Relaxed structures from a DFT study of the Frank partial of vacancy type in GaSb (F-43m)

They can include metastable forms and reference structures, such as a clean host or a free molecule. Learned potentials proposed many of the starting structures, and made any amorphous part.

A clean dipole's atoms and cell (154 Ga and 154 Sb atoms), relaxed in r2SCAN:
308
Lattice="23.9171 -22.6554 -2.3058 21.4419 22.6554 2.099 0 0 8.6746" pbc="T T T"
Ga 33.306 -3.586 -0.259
Sb 33.446 -12.017 -0.16
Sb 35.852 -7.982 -0.209
Ga 38.287 -6.819 -0.215
Sb 38.301 -4.121 -0.236
Ga 40.806 -3.135 -0.235
Sb 20.697 -19.525 -0.147
Ga 23.261 -18.682 -0.146
Sb 23.319 -16.032 -0.132
Ga 25.862 -15.152 -0.138
Ga 18.194 -15.07 -0.119
Sb 25.912 -12.499 -0.126
Sb 18.234 -12.403 -0.104
Ga 20.802 -11.697 -0.111
Ga 28.423 -11.531 -0.137
Ga 13.244 -10.973 -0.081
Sb 20.841 -9.072 -0.097
Sb 28.472 -8.872 -0.124
Sb 13.203 -8.281 -0.071
Ga 23.367 -8.257 -0.105
Ga 15.799 -7.81 -0.083
Ga 30.929 -7.748 -0.143
Sb 23.381 -5.643 -0.087
Sb 15.832 -5.17 -0.074
Sb 30.996 -5.073 -0.113
Ga 25.87 -4.773 -0.095
Ga 18.43 -4.703 -0.076
Ga 10.82 -3.268 -0.056
Sb 18.635 -2.13 -0.058
Ga 21.066 -1.271 -0.054
Ga 8.251 -6.824 -0.047
Sb 8.265 -4.115 -0.043
Sb 25.793 -2.18 -0.044
Ga 28.199 -1.267 -0.025
Sb 10.599 -0.467 -0.047
Sb 3.071 -0.433 -0.031
Sb 14.055 0.123 -0.046
Sb 28.123 1.318 0.04
Ga 30.706 1.632 0.522
Ga 34.493 0.409 1.772
Sb 34.588 -4.425 1.917
Ga 37.019 -3.24 1.929
Sb 37.023 -0.5 1.85
Sb 44.612 -0.426 1.926
Ga 42.084 0.451 1.913
Sb 24.556 -19.541 2.02
Ga 27.108 -18.653 2.017
Sb 19.468 -15.972 2.045
Sb 27.15 -15.991 2.028
Ga 22.032 -15.182 2.04
Ga 29.668 -15.026 2.019
Sb 29.707 -12.347 2.028
Ga 24.623 -11.68 2.045
Ga 32.16 -11.218 2.012
Sb 32.211 -8.525 2.02
Ga 27.174 -8.1 2.049
Ga 34.56 -7.169 1.958
Sb 34.43 3.269 1.981
Ga 36.989 4.116 1.966
Sb 37.074 6.846 1.99
Ga 32.187 8.338 2.024
Sb 32.139 11.031 2.035
Sb 22.084 -12.54 2.054
Sb 14.448 -12.029 2.083
Ga 17.017 -11.423 2.069
Sb 24.666 -9.043 2.06
Sb 17.027 -8.776 2.082
Ga 19.605 -8.186 2.075
Sb 9.448 -7.884 2.117
Ga 11.998 -7.2 2.102
Sb 19.644 -5.582 2.09
Sb 27.2 -5.468 2.068
Ga 22.154 -4.773 2.086
Sb 11.966 -4.473 2.109
Ga 29.668 -4.411 2.07
Ga 14.593 -4.232 2.097
Sb 4.42 -3.999 2.14
Ga 6.98 -3.163 2.128
Sb 22.205 -2.164 2.113
Sb 29.591 -1.788 2.138
Sb 15.006 -1.63 2.115
Ga 24.643 -1.303 2.127
Ga 17.551 -1.228 2.111
Sb 6.859 -0.451 2.132
Ga 4.355 0.45 2.139
Ga 11.96 0.677 2.123
Sb 17.493 1.333 2.124
Ga 19.889 2.249 2.136
Sb 12.059 3.55 2.136
Ga 7.014 4.089 2.145
Sb 19.584 4.814 2.129
Sb 26.995 4.767 2.145
Ga 14.378 4.996 2.126
Ga 22.065 5.687 2.135
Sb 14.432 7.686 2.124
Ga 9.487 7.928 2.141
Sb 29.592 7.873 2.135
Sb 22.028 8.291 2.121
Ga 16.881 8.839 2.119
Ga 24.549 9.117 2.119
Sb 16.917 11.503 2.109
Sb 24.549 11.734 2.1
Ga 11.897 11.957 2.115
Ga 27.12 12.441 2.093
Ga 19.419 12.497 2.103
Sb 27.122 15.097 2.077
Sb 19.448 15.15 2.089
Ga 21.982 16.047 2.085
Sb 22.009 18.695 2.076
Ga 24.566 19.545 2.072
Sb 24.567 1.302 2.169
Ga 26.985 2.191 2.205
Sb 4.479 3.138 2.152
Ga 29.578 5.245 2.208
Sb 7.035 6.787 2.153
Ga 31.174 0.358 2.674
Sb 33.321 -0.776 3.911
Ga 38.274 0.463 4.036
Sb 35.852 -7.982 4.129
Ga 38.288 -6.82 4.123
Sb 38.301 -4.121 4.102
Ga 33.305 -3.586 4.078
Ga 40.806 -3.135 4.103
Sb 40.798 -0.443 4.073
Sb 38.282 3.18 4.125
Ga 40.844 4.018 4.124
Sb 20.697 -19.525 4.19
Ga 23.261 -18.682 4.191
Sb 23.319 -16.032 4.206
Ga 25.862 -15.152 4.199
Ga 18.194 -15.07 4.218
Sb 25.912 -12.499 4.211
Sb 18.234 -12.403 4.234
Sb 33.446 -12.017 4.177
Ga 20.802 -11.697 4.226
Ga 28.423 -11.531 4.2
Sb 20.841 -9.072 4.24
Sb 28.472 -8.872 4.213
Ga 23.366 -8.257 4.232
Ga 30.929 -7.748 4.195
Sb 30.996 -5.072 4.225
Ga 25.87 -4.773 4.243
Ga 33.348 4.518 4.179
Sb 33.373 7.246 4.18
Ga 35.909 7.934 4.165
Ga 30.93 12.081 4.211
Ga 25.84 15.996 4.246
Sb 18.178 18.653 4.242
Ga 20.715 19.557 4.243
Ga 13.244 -10.973 4.257
Sb 13.203 -8.281 4.267
Ga 15.799 -7.81 4.254
Ga 8.251 -6.824 4.29
Sb 23.381 -5.643 4.25
Sb 15.831 -5.17 4.264
Ga 18.43 -4.703 4.261
Sb 8.265 -4.115 4.294
Ga 10.821 -3.268 4.281
Sb 25.793 -2.181 4.294
Sb 18.634 -2.13 4.279
Ga 21.066 -1.271 4.284
Ga 28.199 -1.269 4.312
Sb 10.601 -0.466 4.289
Sb 3.071 -0.433 4.306
Sb 14.057 0.119 4.291
Ga 0.549 0.443 4.306
Ga 8.125 0.465 4.301
Sb 21.005 1.33 4.306
Ga 16.127 1.806 4.292
Ga 23.429 2.207 4.335
Sb 8.296 3.207 4.312
Ga 10.759 4.381 4.306
Sb 15.756 4.387 4.295
Sb 23.293 4.811 4.306
Ga 18.211 5.464 4.296
Ga 25.781 5.637 4.31
Sb 10.779 7.114 4.308
Sb 18.205 8.096 4.289
Sb 25.791 8.238 4.289
Ga 13.139 8.46 4.293
Ga 28.367 8.837 4.3
Ga 20.709 9.055 4.288
Sb 13.185 11.158 4.284
Sb 28.353 11.479 4.262
Sb 20.72 11.69 4.273
Ga 15.626 12.313 4.277
Ga 23.254 12.564 4.268
Sb 15.656 14.994 4.261
Sb 23.276 15.202 4.254
Ga 18.157 15.989 4.257
Sb 28.124 1.317 4.376
Sb 30.741 4.22 4.388
Ga 30.706 1.631 4.859
Ga 34.492 0.411 6.11
Sb 37.022 -0.5 6.187
Ga 32.16 -11.218 6.349
Ga 34.56 -7.169 6.295
Sb 34.587 -4.424 6.254
Ga 37.018 -3.24 6.266
Sb 44.612 -0.426 6.264
Ga 42.084 0.451 6.25
Sb 34.43 3.27 6.318
Ga 36.989 4.116 6.304
Sb 37.074 6.846 6.327
Sb 24.556 -19.541 6.357
Ga 27.108 -18.653 6.354
Sb 19.468 -15.972 6.383
Sb 27.15 -15.991 6.365
Ga 22.032 -15.182 6.377
Ga 29.668 -15.026 6.356
Sb 22.084 -12.54 6.392
Sb 29.708 -12.347 6.365
Sb 14.448 -12.029 6.42
Ga 24.623 -11.68 6.383
Ga 17.017 -11.423 6.406
Sb 24.666 -9.043 6.397
Sb 17.027 -8.776 6.419
Sb 32.211 -8.525 6.357
Ga 19.605 -8.186 6.412
Ga 27.174 -8.1 6.386
Ga 11.998 -7.2 6.439
Sb 19.644 -5.581 6.427
Sb 27.201 -5.467 6.406
Ga 22.155 -4.773 6.423
Sb 11.966 -4.473 6.447
Ga 29.669 -4.409 6.407
Ga 14.591 -4.232 6.435
Ga 17.551 -1.228 6.449
Ga 32.187 8.338 6.362
Sb 32.139 11.031 6.373
Sb 16.916 11.503 6.446
Sb 24.549 11.734 6.437
Ga 27.12 12.441 6.43
Ga 19.418 12.497 6.441
Sb 27.122 15.097 6.414
Sb 19.447 15.15 6.427
Ga 21.982 16.047 6.422
Sb 22.009 18.695 6.413
Ga 24.566 19.545 6.409
Sb 9.448 -7.884 6.455
Sb 4.42 -3.999 6.478
Ga 6.98 -3.162 6.466
Sb 22.205 -2.164 6.451
Sb 29.591 -1.786 6.476
Sb 15.006 -1.63 6.455
Ga 24.643 -1.302 6.465
Sb 6.86 -0.451 6.469
Ga 4.355 0.45 6.476
Ga 11.957 0.673 6.461
Sb 17.493 1.332 6.461
Sb 24.567 1.302 6.506
Ga 19.888 2.249 6.474
Ga 26.986 2.192 6.542
Sb 4.479 3.138 6.489
Sb 12.059 3.548 6.473
Ga 7.014 4.089 6.483
Sb 19.584 4.814 6.466
Sb 26.995 4.767 6.483
Ga 14.377 4.995 6.464
Ga 29.578 5.245 6.545
Ga 22.065 5.687 6.472
Sb 7.035 6.787 6.49
Sb 14.432 7.686 6.461
Ga 9.487 7.928 6.479
Sb 29.592 7.873 6.472
Sb 22.029 8.291 6.458
Ga 16.881 8.839 6.456
Ga 24.549 9.117 6.456
Ga 11.897 11.957 6.453
Ga 31.174 0.362 7.013
Sb 33.321 -0.778 8.249
Sb 40.797 -0.443 8.411
Ga 38.273 0.463 8.374
Sb 38.282 3.18 8.462
Ga 40.844 4.018 8.462
Ga 33.348 4.518 8.517
Sb 33.373 7.246 8.517
Ga 35.909 7.934 8.503
Ga 30.93 12.081 8.548
Ga 0.549 0.444 8.643
Ga 8.123 0.465 8.639
Sb 21.006 1.331 8.643
Ga 16.128 1.807 8.629
Sb 8.296 3.207 8.649
Ga 10.759 4.381 8.643
Sb 15.756 4.388 8.632
Sb 23.293 4.81 8.644
Ga 18.212 5.465 8.633
Ga 25.78 5.637 8.647
Sb 10.779 7.114 8.645
Sb 18.205 8.097 8.626
Sb 25.791 8.237 8.627
Ga 13.139 8.459 8.63
Ga 28.367 8.836 8.637
Ga 20.709 9.055 8.625
Sb 13.185 11.158 8.621
Sb 28.353 11.478 8.599
Sb 20.72 11.69 8.611
Ga 15.626 12.313 8.614
Ga 23.254 12.564 8.605
Sb 15.656 14.994 8.599
Sb 23.276 15.202 8.591
Ga 18.157 15.989 8.594
Ga 25.84 15.996 8.584
Sb 18.178 18.653 8.579
Ga 20.714 19.557 8.581
Ga 23.43 2.207 8.672
Sb 30.741 4.221 8.726

A clean dipole's atoms and cell (154 Ga and 154 Sb atoms), relaxed in r2SCAN:
308
Lattice="23.0882 -22.9401 -2.1638 21.889 22.9401 2.1622 0 0 8.6746" pbc="T T T"
Ga 11.115 -3.88 -0.087
Sb 20.715 -19.763 0.001
Ga 23.283 -18.943 0
Sb 23.383 -16.281 0.001
Ga 25.925 -15.427 0.001
Ga 18.381 -15.17 0.004
Sb 25.984 -12.769 0.002
Sb 18.421 -12.512 0.001
Ga 20.964 -11.799 0
Ga 28.497 -11.838 0
Ga 13.454 -11.204 0.015
Sb 20.992 -9.159 -0.001
Sb 28.542 -9.184 0.001
Sb 13.466 -8.544 0.031
Ga 23.51 -8.374 -0.001
Ga 30.989 -8.068 0
Ga 16.027 -7.935 0.011
Sb 35.862 -7.945 -0.001
Ga 8.5 -7.146 0
Ga 38.279 -6.702 -0.001
Sb 23.499 -5.738 -0.002
Sb 30.997 -5.443 0
Sb 16.065 -5.292 0.018
Ga 25.99 -4.926 -0.002
Ga 18.618 -4.676 0.009
Sb 8.554 -4.465 -0.011
Sb 38.293 -3.976 -0.002
Ga 32.963 -3.5 0.004
Ga 3.617 -3.199 0.006
Ga 40.863 -3.062 -0.002
Sb 26.038 -2.304 -0.007
Sb 18.699 -2.06 0.036
Ga 28.508 -1.454 -0.006
Ga 21.204 -1.264 0.018
Sb 3.816 -0.509 0.025
Sb 40.998 -0.36 -0.006
Ga 42.374 0.492 2.149
Ga 27.572 2.02 2.143
Ga 32.776 8.47 2.145
Sb 24.563 -19.837 2.168
Ga 19.455 -18.846 2.172
Sb 27.205 -16.302 2.165
Sb 19.573 -16.167 2.172
Ga 22.121 -15.393 2.171
Ga 29.728 -15.352 2.165
Sb 22.178 -12.738 2.171
Sb 29.785 -12.66 2.167
Sb 14.666 -12.205 2.171
Ga 24.704 -11.925 2.171
Ga 17.216 -11.546 2.171
Ga 32.193 -11.422 2.167
Sb 24.727 -9.285 2.17
Sb 17.24 -8.898 2.172
Sb 32.304 -8.749 2.168
Ga 27.227 -8.434 2.169
Sb 9.696 -8.15 2.171
Ga 19.788 -8.233 2.171
Ga 12.241 -7.484 2.171
Ga 34.565 -7.167 2.169
Sb 27.169 -5.82 2.169
Sb 19.813 -5.603 2.17
Ga 29.607 -4.917 2.168
Sb 12.268 -4.792 2.172
Ga 22.317 -4.822 2.169
Sb 34.515 -4.402 2.165
Ga 14.855 -4.317 2.174
Sb 4.879 -4.131 2.171
Ga 7.462 -3.367 2.17
Ga 36.975 -3.098 2.18
Sb 29.647 -2.329 2.167
Sb 22.395 -2.192 2.169
Ga 32.269 -2.046 2.172
Sb 14.839 -1.671 2.179
Ga 24.887 -1.388 2.167
Ga 17.447 -1.135 2.171
Sb 7.776 -0.629 2.169
Sb 37.149 -0.29 2.198
Ga 5.216 0.363 2.17
Sb 32.607 0.575 2.207
Sb 25.061 1.232 2.156
Sb 17.716 1.446 2.171
Ga 20.206 2.271 2.171
Sb 5.348 3.067 2.166
Sb 35.112 3.771 2.211
Sb 13.099 3.946 2.155
Ga 7.913 3.987 2.164
Ga 37.658 4.404 2.182
Sb 27.639 4.631 2.162
Sb 20.272 4.894 2.166
Ga 30.213 5.179 2.179
Ga 15.32 5.51 2.16
Ga 22.761 5.71 2.165
Sb 7.938 6.729 2.163
Sb 37.727 7.075 2.165
Sb 30.221 7.832 2.162
Ga 10.301 8.08 2.161
Sb 15.232 8.134 2.163
Sb 22.73 8.345 2.165
Ga 25.252 9.12 2.167
Ga 17.701 9.196 2.163
Sb 10.401 10.787 2.162
Sb 32.78 11.129 2.156
Sb 25.266 11.76 2.165
Sb 17.725 11.851 2.164
Ga 12.699 12.278 2.163
Ga 27.818 12.448 2.164
Ga 20.246 12.764 2.164
Sb 27.841 15.111 2.162
Sb 20.293 15.422 2.164
Ga 22.841 16.264 2.165
Sb 22.932 18.925 2.166
Ga 35.048 1.214 3.065
Sb 20.719 -19.764 4.341
Ga 23.287 -18.946 4.341
Sb 23.386 -16.284 4.339
Ga 25.93 -15.434 4.338
Ga 18.381 -15.169 4.338
Sb 25.986 -12.773 4.338
Sb 18.42 -12.512 4.342
Ga 20.963 -11.799 4.341
Ga 28.498 -11.842 4.337
Ga 13.454 -11.204 4.326
Sb 20.991 -9.159 4.343
Sb 28.542 -9.187 4.337
Sb 13.466 -8.544 4.311
Ga 23.508 -8.375 4.34
Ga 30.989 -8.073 4.336
Ga 16.027 -7.935 4.334
Sb 35.863 -7.945 4.339
Ga 8.501 -7.146 4.341
Ga 38.285 -6.713 4.338
Sb 23.495 -5.74 4.341
Sb 30.995 -5.449 4.335
Sb 16.066 -5.291 4.33
Ga 25.985 -4.929 4.338
Ga 18.62 -4.676 4.332
Sb 38.308 -3.995 4.338
Ga 32.97 -3.521 4.326
Ga 3.613 -3.197 4.334
Ga 40.884 -3.08 4.338
Sb 26.033 -2.308 4.343
Sb 18.7 -2.059 4.305
Ga 28.501 -1.456 4.339
Ga 21.206 -1.263 4.319
Sb 3.803 -0.507 4.31
Sb 41.097 -0.387 4.34
Ga 1.268 0.425 4.319
Ga 38.583 0.521 4.339
Sb 28.709 1.124 4.334
Sb 21.388 1.358 4.335
Ga 31.302 1.52 4.333
Sb 13.949 1.922 4.34
Ga 23.895 2.154 4.334
Ga 16.537 2.302 4.34
Sb 9.232 3.099 4.343
Sb 38.795 3.287 4.334
Ga 4.044 3.964 4.329
Sb 31.412 4.185 4.334
Ga 11.575 4.602 4.332
Sb 23.946 4.784 4.333
Sb 16.659 4.889 4.331
Ga 33.958 4.883 4.333
Ga 26.453 5.553 4.333
Ga 19.103 5.813 4.334
Sb 11.62 7.354 4.329
Sb 33.957 7.518 4.333
Ga 36.531 8.077 4.333
Sb 26.465 8.182 4.333
Sb 19.008 8.425 4.333
Ga 13.919 8.834 4.331
Ga 29.026 8.817 4.333
Ga 21.516 9.271 4.333
Sb 13.992 11.517 4.332
Sb 29.028 11.472 4.333
Sb 21.522 11.909 4.334
Ga 31.584 12.118 4.333
Ga 16.435 12.682 4.331
Ga 24.056 12.713 4.333
Sb 16.483 15.369 4.33
Sb 24.103 15.367 4.334
Ga 26.663 16.126 4.333
Ga 19.011 16.3 4.329
Sb 19.074 18.971 4.326
Ga 21.648 19.824 4.329
Sb 21.812 22.505 4.32
Sb 8.555 -4.465 4.352
Ga 11.115 -3.88 4.43
Ga 13.777 -0.711 4.444
Ga 9.006 0.29 4.42
Sb 11.228 -1.249 5.046
Ga 35.046 1.216 5.602
Sb 24.568 -19.837 6.511
Ga 19.453 -18.845 6.508
Sb 27.206 -16.301 6.51
Sb 19.57 -16.166 6.508
Ga 22.119 -15.395 6.507
Ga 29.729 -15.351 6.509
Sb 22.18 -12.74 6.507
Sb 29.784 -12.66 6.507
Sb 14.651 -12.189 6.508
Ga 24.706 -11.927 6.506
Ga 17.206 -11.545 6.509
Ga 32.192 -11.421 6.505
Sb 24.731 -9.288 6.506
Sb 17.226 -8.893 6.51
Sb 32.302 -8.748 6.506
Ga 27.23 -8.435 6.506
Sb 9.702 -8.152 6.508
Ga 19.776 -8.227 6.508
Ga 12.283 -7.626 6.509
Ga 34.56 -7.164 6.506
Sb 27.172 -5.821 6.504
Sb 19.798 -5.594 6.508
Sb 12.342 -4.989 6.509
Ga 29.611 -4.919 6.504
Ga 22.306 -4.818 6.507
Ga 14.889 -4.353 6.512
Sb 34.506 -4.395 6.505
Sb 4.846 -4.144 6.507
Ga 7.407 -3.361 6.507
Ga 36.97 -3.096 6.493
Sb 29.658 -2.332 6.503
Sb 22.353 -2.186 6.507
Ga 32.28 -2.049 6.48
Sb 15.064 -1.722 6.518
Ga 24.855 -1.389 6.506
Ga 17.613 -1.15 6.508
Sb 7.543 -0.606 6.503
Sb 37.143 -0.289 6.475
Ga 5.062 0.389 6.502
Ga 42.396 0.489 6.522
Sb 32.607 0.574 6.46
Sb 25.056 1.23 6.514
Sb 17.731 1.443 6.505
Ga 27.568 2.018 6.525
Ga 20.211 2.278 6.501
Sb 5.328 3.078 6.502
Sb 35.112 3.772 6.456
Sb 13.11 3.935 6.494
Ga 7.901 4.003 6.5
Ga 37.657 4.405 6.485
Sb 27.636 4.63 6.505
Sb 20.277 4.899 6.502
Ga 30.211 5.178 6.487
Ga 15.321 5.513 6.498
Ga 22.766 5.713 6.502
Sb 7.929 6.738 6.501
Sb 37.727 7.075 6.501
Sb 30.22 7.832 6.504
Ga 10.3 8.081 6.498
Sb 15.231 8.136 6.5
Sb 22.733 8.346 6.5
Ga 32.776 8.469 6.521
Ga 25.254 9.121 6.499
Ga 17.7 9.198 6.501
Sb 10.399 10.788 6.5
Sb 32.78 11.128 6.511
Sb 25.268 11.761 6.5
Sb 17.724 11.854 6.501
Ga 12.698 12.277 6.501
Ga 27.819 12.448 6.502
Ga 20.244 12.768 6.501
Sb 27.842 15.111 6.503
Sb 20.289 15.428 6.501
Ga 22.838 16.266 6.5
Sb 22.928 18.928 6.498
Sb 11.226 -1.248 7.973
Ga 13.774 -0.71 8.592
Ga 9.001 0.29 8.59
Ga 1.289 0.425 8.692
Ga 38.453 0.612 8.671
Sb 28.809 1.116 8.67
Sb 21.37 1.358 8.675
Ga 31.442 1.556 8.671
Sb 13.953 1.924 8.671
Ga 23.869 2.156 8.673
Ga 16.543 2.302 8.673
Sb 9.231 3.099 8.658
Sb 38.772 3.334 8.67
Ga 4.047 3.966 8.675
Sb 31.391 4.205 8.67
Ga 11.574 4.602 8.66
Ga 33.96 4.741 8.671
Sb 23.944 4.785 8.671
Sb 16.66 4.889 8.667
Ga 26.451 5.559 8.671
Ga 19.104 5.812 8.67
Sb 11.619 7.353 8.666
Sb 33.981 7.425 8.671
Ga 36.53 8.082 8.67
Sb 26.455 8.186 8.67
Sb 19.009 8.423 8.669
Ga 13.919 8.833 8.669
Ga 29.015 8.81 8.671
Ga 21.518 9.268 8.669
Sb 13.993 11.517 8.67
Sb 29.023 11.464 8.671
Sb 21.52 11.905 8.669
Ga 31.571 12.129 8.67
Ga 16.436 12.682 8.671
Ga 24.054 12.707 8.67
Sb 16.486 15.37 8.673
Sb 24.094 15.36 8.669
Ga 26.65 16.117 8.669
Ga 19.015 16.303 8.673
Sb 19.081 18.974 8.676
Ga 21.659 19.827 8.672
Sb 21.847 22.508 8.677
